Relaxed point defects in Sc2SiO5 (C2/c)

Each is one defect in a periodic cell, named by the atoms that it adds and removes. Nearby atoms may have rearranged, and its site needn't be the most stable one. Unless it was free, the lattice is the bulk crystal's, which may come from another functional.

One interstitial Zn atom (O60Sc24Si12Zn, charge +2), loosely relaxed in r2SCAN:
97
Lattice="-5.1363 0 8.54 -6.8322 9.6384 -0.0018 -6.8322 -9.6384 -0.0018" pbc="T T T"
Sc -7.521 -8.086 0.118
Sc -7.529 4.976 0.053
Sc -7.458 -2.079 0.222
O -3.096 -2.642 0.542
Zn -8.118 0.549 0.509
O -3.143 3.764 0.546
O -9.99 0.547 0.637
O -7.572 -3.97 0.932
O -7.651 2.396 0.895
O -7.59 9.06 0.92
O -6.554 -0.394 1.146
O -6.37 -6.65 1.158
O -2.526 1.341 1.222
O -9.289 4.609 1.226
O -6.413 6.325 1.154
O -9.367 -1.913 1.29
Sc -2.757 -0.715 1.314
Sc -9.621 -4.009 1.381
Sc -9.681 2.643 1.414
O -5.063 2.203 1.522
O -5.004 -4.237 1.613
O -11.909 -0.986 1.637
Si -3.481 2.593 1.612
Si -10.279 5.857 1.629
Si -10.341 -0.669 1.702
O -4.403 -1.009 2.626
Si -5.964 5.816 2.632
O -11.22 -4.19 2.683
Si -5.986 -0.696 2.655
O -11.204 2.211 2.721
Si -12.787 2.555 2.665
Sc -6.683 2.46 2.924
O -6.897 4.519 2.944
Sc -6.683 -4.032 2.969
Sc -13.555 -0.775 2.96
O -9.88 -6.602 3.109
O -6.885 -1.977 3.089
O -13.722 1.293 3.059
O -9.803 6.299 3.115
O -9.828 -0.178 3.15
O -8.677 2.655 3.344
O -8.705 9.069 3.343
O -8.673 -3.858 3.356
O -13.189 -2.706 3.739
O -6.344 0.523 3.651
O -13.151 3.72 3.727
Sc -8.728 -8.051 4.137
Sc -8.723 -1.66 4.167
Sc -8.668 4.872 4.157
Sc -10.086 -4.814 4.402
Sc -10.032 1.637 4.415
Sc -10.096 8.064 4.364
O -5.657 -3.748 4.821
O -5.711 2.662 4.801
O -12.499 -0.54 4.854
O -10.151 -9.004 5.192
O -10.145 -2.601 5.194
O -10.108 3.926 5.195
O -8.963 -6.277 5.42
O -8.938 0.155 5.398
O -8.944 6.666 5.445
O -11.886 -4.552 5.488
O -5.091 -1.302 5.46
O -11.869 1.933 5.492
Sc -12.128 -2.481 5.596
Sc -5.322 0.754 5.574
Sc -12.098 4 5.557
Si -12.831 -5.81 5.886
Si -6.022 -2.57 5.868
O -7.601 -2.222 5.879
Si -12.839 0.672 5.862
O -14.419 1.021 5.875
O -7.555 4.279 5.863
Si -8.464 -5.812 6.892
Si -15.316 -2.526 6.936
Si -8.486 0.623 6.881
O -6.907 0.953 6.941
O -13.719 4.204 6.92
O -13.722 -2.194 7.004
Sc -16.132 0.793 7.139
Sc -9.232 -2.457 7.198
O -9.359 1.985 7.154
Sc -9.165 4.081 7.159
O -9.394 -4.54 7.291
O -16.242 -1.254 7.34
O -12.359 -6.293 7.364
O -12.32 0.335 7.379
O -12.367 6.646 7.363
O -11.239 -9.054 7.62
O -11.2 -2.761 7.612
O -11.2 3.884 7.669
O -15.677 -3.695 8
O -8.934 -0.485 7.971
O -15.671 2.686 7.99
Sc -11.122 1.918 8.221
Sc -11.192 -4.911 8.414
Sc -11.283 8.13 8.423

One interstitial Zn atom (O60Sc24Si12Zn), loosely relaxed in r2SCAN:
97
Lattice="-5.1363 0 8.54 -6.8322 9.6384 -0.0018 -6.8322 -9.6384 -0.0018" pbc="T T T"
Sc -7.516 -8.064 0.111
Sc -7.472 -1.81 0.058
Sc -7.577 4.848 0.085
O -3.099 -2.668 0.547
O -3.08 3.766 0.539
O -10.234 0.549 0.607
O -7.58 2.841 0.734
O -7.563 -3.806 0.886
O -7.581 9.06 0.908
O -6.386 -6.588 1.149
O -6.199 -0.556 1.109
O -6.466 6.262 1.13
O -2.543 1.319 1.218
O -9.38 4.553 1.247
Sc -9.568 -3.95 1.329
O -9.338 -1.832 1.274
Sc -2.724 -0.749 1.306
Sc -9.57 2.483 1.333
O -5.082 2.242 1.445
O -5.045 -4.167 1.617
O -11.95 -1.153 1.6
Zn -7.938 0.473 1.642
Si -3.498 2.59 1.575
Si -10.293 5.832 1.646
Si -10.42 -0.659 1.672
O -11.208 -4.172 2.624
Si -12.77 2.601 2.642
Si -5.96 5.82 2.605
O -4.25 -1.148 2.709
Si -5.808 -0.772 2.675
O -11.188 2.278 2.725
Sc -6.662 2.462 2.895
Sc -6.678 -3.977 2.954
Sc -13.509 -0.746 2.962
O -13.7 1.32 3.01
O -6.86 4.533 3.011
O -9.917 -6.628 3.091
O -9.782 6.254 3.125
O -6.849 -1.919 3.181
O -10.071 -0.246 3.205
O -8.67 -3.851 3.308
O -8.649 2.706 3.398
O -8.64 9.058 3.372
O -6.07 0.525 3.608
O -13.15 -2.675 3.699
O -13.165 3.741 3.723
Sc -8.726 -8.057 4.129
Sc -8.752 -1.624 4.137
Sc -8.69 4.774 4.111
Sc -10.102 -4.81 4.339
Sc -10.061 1.706 4.424
Sc -10.027 8.053 4.432
O -5.652 -3.743 4.814
O -5.715 2.654 4.815
O -12.524 -0.528 4.904
O -10.133 -9.011 5.177
O -10.131 -2.624 5.157
O -10.141 3.823 5.16
O -8.992 -6.243 5.384
O -11.901 -4.556 5.448
O -8.898 0.209 5.354
O -8.985 6.549 5.439
Sc -12.121 -2.49 5.549
O -5.08 -1.307 5.479
Sc -5.281 0.756 5.573
Sc -12.115 4.004 5.576
O -11.888 1.895 5.704
O -7.616 -2.219 5.847
Si -12.848 -5.807 5.877
Si -6.033 -2.569 5.863
O -14.45 1.029 5.862
O -7.579 4.245 5.867
Si -12.889 0.621 5.981
Si -8.501 -5.798 6.868
Si -15.342 -2.583 6.898
O -13.761 -2.232 6.9
Si -8.477 0.643 6.866
O -6.904 1.015 6.929
O -13.768 4.249 6.87
Sc -9.218 -2.469 7.19
O -16.292 -1.308 7.234
Sc -16.103 0.771 7.191
O -9.403 1.947 7.201
Sc -9.193 4.035 7.169
O -9.44 -4.538 7.294
O -12.362 -6.243 7.367
O -12.413 6.64 7.357
O -11.219 -2.687 7.532
O -12.496 0.213 7.514
O -11.246 -9.037 7.612
O -11.19 3.938 7.554
O -8.842 -0.527 7.919
O -15.659 2.68 7.941
O -15.688 -3.708 8.007
Sc -11.311 1.899 8.183
Sc -11.246 -4.812 8.416
Sc -11.317 8.07 8.393

One interstitial Zn atom (O60Sc24Si12Zn, charge -2), loosely relaxed in r2SCAN:
97
Lattice="-5.1363 0 8.54 -6.8322 9.6384 -0.0018 -6.8322 -9.6384 -0.0018" pbc="T T T"
Sc -7.573 -1.804 0.118
Sc -7.561 5.13 0.108
Sc -7.672 -7.888 0.152
O -9.242 -6.397 0.235
O -9.875 0.477 0.507
O -3.022 -2.704 0.581
O -0.792 -0.37 0.871
O -7.501 2.354 0.859
O -7.556 -3.868 0.972
Zn -5.278 4.203 0.954
O -6.373 -6.588 1.172
O -9.38 -1.992 1.241
O -6.443 -0.4 1.167
O -9.295 4.505 1.248
Sc -9.463 2.405 1.29
Sc -9.572 -4.134 1.431
Sc -2.712 -0.72 1.395
O -6.791 6.716 1.418
Si -3.456 2.71 1.475
O -4.991 -4.209 1.606
O -11.857 -0.908 1.576
Si -10.257 -0.662 1.599
O -4.961 1.888 1.639
O -2.516 1.306 1.685
Si -10.24 5.774 1.651
O -11.165 2.168 2.63
Si -12.738 2.564 2.648
Si -6.056 5.817 2.632
O -4.369 -1.04 2.698
Si -5.943 -0.653 2.7
O -11.208 -3.84 2.789
O -9.773 -6.25 2.927
Sc -13.501 -0.852 2.912
Sc -6.638 2.561 2.871
Sc -6.631 -3.983 2.98
O -9.764 -0.211 3.079
O -13.692 1.312 3.059
O -6.837 -1.929 3.167
O -9.829 6.218 3.156
O -8.636 2.541 3.283
O -8.606 -3.765 3.437
O -6.951 4.611 3.353
O -8.641 8.917 3.354
O -6.324 0.566 3.684
O -13.033 3.753 3.716
O -13.19 -2.674 3.837
Sc -8.778 -8.027 3.946
Sc -8.708 -1.651 4.166
Sc -10.071 1.634 4.346
Sc -8.719 4.824 4.266
Sc -10.093 -4.711 4.39
Sc -10.088 8.045 4.4
O -12.442 -0.506 4.754
O -5.597 2.717 4.772
O -5.61 -3.733 4.898
O -10.136 -9.005 5.097
O -10.06 3.671 5.206
O -10.114 -2.552 5.267
O -8.968 -6.256 5.362
O -9.011 0.165 5.426
O -11.871 -4.477 5.51
O -5.095 -1.248 5.466
O -9.081 6.531 5.513
Sc -12.133 -2.419 5.577
Sc -5.281 0.827 5.603
O -11.916 1.895 5.566
Sc -12.044 3.965 5.673
O -14.441 0.949 5.795
Si -12.767 -5.776 5.868
Si -6.005 -2.523 5.898
O -7.59 -2.196 5.909
Si -12.858 0.603 5.862
O -7.516 4.203 5.948
Si -8.471 -5.821 6.853
O -13.786 -2.28 6.912
Si -8.551 0.605 6.911
O -6.988 1.02 6.928
O -13.741 4.243 6.912
Si -15.366 -2.646 6.971
Sc -16.052 0.753 7.142
Sc -9.24 -2.486 7.236
O -12.163 -6.278 7.289
O -9.411 -4.555 7.284
O -16.284 -1.344 7.325
O -12.393 0.013 7.318
O -9.551 1.827 7.335
Sc -9.094 3.849 7.253
O -12.365 6.796 7.416
O -11.228 -8.97 7.572
O -11.166 4.18 7.563
O -11.215 -2.696 7.677
O -15.626 2.645 7.923
O -8.896 -0.532 8.022
O -15.589 -3.833 8.051
Sc -11.24 -4.813 8.436
Sc -11.336 8.301 8.431
Sc -11.244 1.265 8.522

One interstitial Zn atom (O60Sc24Si12Zn, charge -1, atomic moments summing to 0.7 μB), loosely relaxed in r2SCAN:
97
Lattice="-5.1363 0 8.54 -6.8322 9.6384 -0.0018 -6.8322 -9.6384 -0.0018" pbc="T T T"
Sc -7.533 -8.067 0.102
Sc -7.529 4.758 0.106
Sc -7.501 -1.674 0.215
O -3.149 -2.682 0.549
O -3.059 3.712 0.52
O -10.149 0.492 0.616
O -7.558 2.723 0.83
O -7.568 -3.82 0.91
O -7.616 9.034 0.861
O -6.004 -0.297 1.03
O -6.427 6.221 1.115
O -6.435 -6.598 1.161
O -2.544 1.293 1.23
O -9.345 4.543 1.214
Sc -9.567 -4.013 1.304
O -9.498 -1.965 1.259
Sc -2.735 -0.77 1.276
Sc -9.552 2.467 1.319
O -12.033 -1.114 1.508
O -5.023 -4.252 1.612
Si -10.485 -0.72 1.646
O -5.042 2.279 1.577
Si -3.455 2.585 1.613
Si -10.282 5.797 1.636
Zn -8.17 0.353 2.207
O -11.193 -4.24 2.633
Si -5.763 -0.702 2.591
Si -12.777 2.583 2.637
Si -5.936 5.796 2.602
O -4.213 -1.112 2.715
O -11.19 2.273 2.671
Sc -6.65 -4.014 2.936
Sc -6.693 2.465 2.934
O -6.72 -1.97 2.979
Sc -13.503 -0.775 2.961
O -13.689 1.29 3.014
O -6.87 4.54 3.019
O -9.8 -6.603 3.093
O -9.79 6.23 3.12
O -10.258 -0.338 3.218
O -8.652 -3.827 3.338
O -8.622 9.04 3.372
O -8.671 2.792 3.465
O -6.052 0.505 3.64
O -13.082 -2.686 3.688
O -13.168 3.709 3.732
Sc -8.722 -1.705 4.027
Sc -8.698 -8.069 4.147
Sc -8.688 4.785 4.157
Sc -10.096 -4.782 4.376
Sc -10.086 1.652 4.36
Sc -10.009 8.051 4.432
O -5.633 -3.781 4.81
O -5.67 2.661 4.83
O -12.624 -0.581 4.924
O -10.113 -9.046 5.182
O -10.155 -2.63 5.172
O -10.155 3.861 5.218
O -8.88 0.208 5.296
O -9.013 -6.254 5.405
O -8.893 6.6 5.422
O -11.915 -4.545 5.504
O -11.901 1.85 5.525
Sc -12.136 -2.478 5.63
O -5.06 -1.346 5.56
Sc -5.265 0.74 5.575
Sc -12.122 3.941 5.608
O -7.608 -2.258 5.768
Si -12.846 -5.819 5.903
Si -6.033 -2.62 5.861
O -14.45 1.063 5.897
O -7.584 4.201 5.896
Si -12.891 0.625 5.96
Si -8.469 0.621 6.814
Si -8.521 -5.825 6.892
Si -15.331 -2.607 6.932
O -6.908 1.051 6.891
O -13.778 4.176 6.905
O -13.755 -2.245 7.027
Sc -9.233 -2.479 7.155
Sc -16.093 0.736 7.217
O -9.451 1.854 7.237
Sc -9.246 3.944 7.178
O -9.449 -4.546 7.289
O -16.302 -1.341 7.263
O -12.354 -6.255 7.387
O -12.465 6.556 7.362
O -12.472 0.215 7.477
O -11.245 -9.033 7.61
O -11.215 -2.618 7.625
O -11.217 3.8 7.601
O -8.757 -0.576 7.856
O -15.729 -3.782 7.969
O -15.707 2.656 7.963
Sc -11.369 8.045 8.333
Sc -11.267 -4.784 8.415
Sc -11.262 1.661 8.409

One interstitial Zn atom (O60Sc24Si12Zn, charge +1, atomic moments summing to 0.8 μB), loosely relaxed in r2SCAN:
97
Lattice="-5.1363 0 8.54 -6.8322 9.6384 -0.0018 -6.8322 -9.6384 -0.0018" pbc="T T T"
Sc -7.527 -8.086 0.114
Sc -7.513 4.932 0.05
Sc -7.428 -1.993 0.405
Zn -8.158 0.428 0.469
O -3.127 3.741 0.52
O -3.113 -2.65 0.552
O -10.137 0.573 0.631
O -7.667 2.303 0.943
O -7.604 9.048 0.9
O -7.592 -4.013 0.965
O -6.169 -0.182 1.025
O -6.381 -6.659 1.145
O -2.537 1.332 1.249
O -9.285 4.589 1.202
O -6.412 6.295 1.158
Sc -2.75 -0.73 1.321
Sc -9.623 -4.021 1.37
O -9.495 -1.979 1.368
Sc -9.679 2.608 1.395
O -4.995 -4.258 1.611
O -11.961 -1.002 1.637
O -5.035 2.284 1.637
Si -3.447 2.621 1.638
Si -10.268 5.833 1.631
Si -10.391 -0.663 1.693
Si -5.89 -0.632 2.562
Si -5.959 5.798 2.643
O -11.221 -4.237 2.696
O -4.335 -1.033 2.701
O -11.206 2.26 2.711
Si -12.795 2.566 2.655
O -6.901 -1.913 2.759
Sc -6.685 -4.014 2.94
Sc -6.71 2.445 2.948
Sc -13.546 -0.788 2.979
O -6.906 4.511 2.961
O -9.77 -6.538 3.097
O -13.713 1.289 3.051
O -9.787 6.267 3.12
O -9.9 -0.159 3.151
O -8.657 -3.792 3.403
O -8.696 2.683 3.375
O -8.68 9.057 3.358
O -6.329 0.489 3.645
O -13.161 -2.716 3.748
O -13.188 3.739 3.703
Sc -8.712 -8.04 4.138
Sc -8.748 -1.664 4.101
Sc -8.669 4.849 4.18
Sc -10.083 -4.774 4.419
Sc -10.057 1.632 4.401
Sc -10.057 8.061 4.403
O -5.664 -3.728 4.786
O -5.693 2.663 4.804
O -12.548 -0.555 4.877
O -10.147 -8.999 5.179
O -10.167 -2.559 5.195
O -10.135 3.951 5.227
O -11.919 1.949 5.343
O -8.982 -6.268 5.419
O -8.917 0.167 5.364
O -11.898 -4.544 5.52
O -5.075 -1.312 5.487
Sc -12.122 3.991 5.547
O -8.888 6.659 5.452
Sc -5.312 0.743 5.563
Sc -12.155 -2.469 5.674
O -7.599 -2.21 5.814
Si -12.849 0.708 5.836
Si -12.835 -5.819 5.896
Si -6.026 -2.574 5.861
O -14.432 1.048 5.875
O -7.569 4.232 5.884
Si -8.471 0.626 6.849
Si -8.476 -5.798 6.886
O -6.903 1.001 6.913
O -13.732 4.217 6.902
Si -15.303 -2.545 6.965
O -13.717 -2.227 7.094
Sc -9.246 -2.443 7.188
Sc -16.136 0.795 7.157
O -9.393 1.943 7.161
Sc -9.217 4.043 7.175
O -9.408 -4.522 7.264
O -16.255 -1.268 7.316
O -12.283 0.434 7.329
O -12.344 -6.298 7.367
O -12.388 6.618 7.355
O -11.252 -9.059 7.606
O -11.196 -2.714 7.661
O -11.229 3.798 7.703
O -8.848 -0.506 7.936
O -15.733 -3.718 8.001
O -15.677 2.704 7.982
Sc -11.216 -4.876 8.411
Sc -11.076 1.783 8.372
Sc -11.292 8.11 8.422
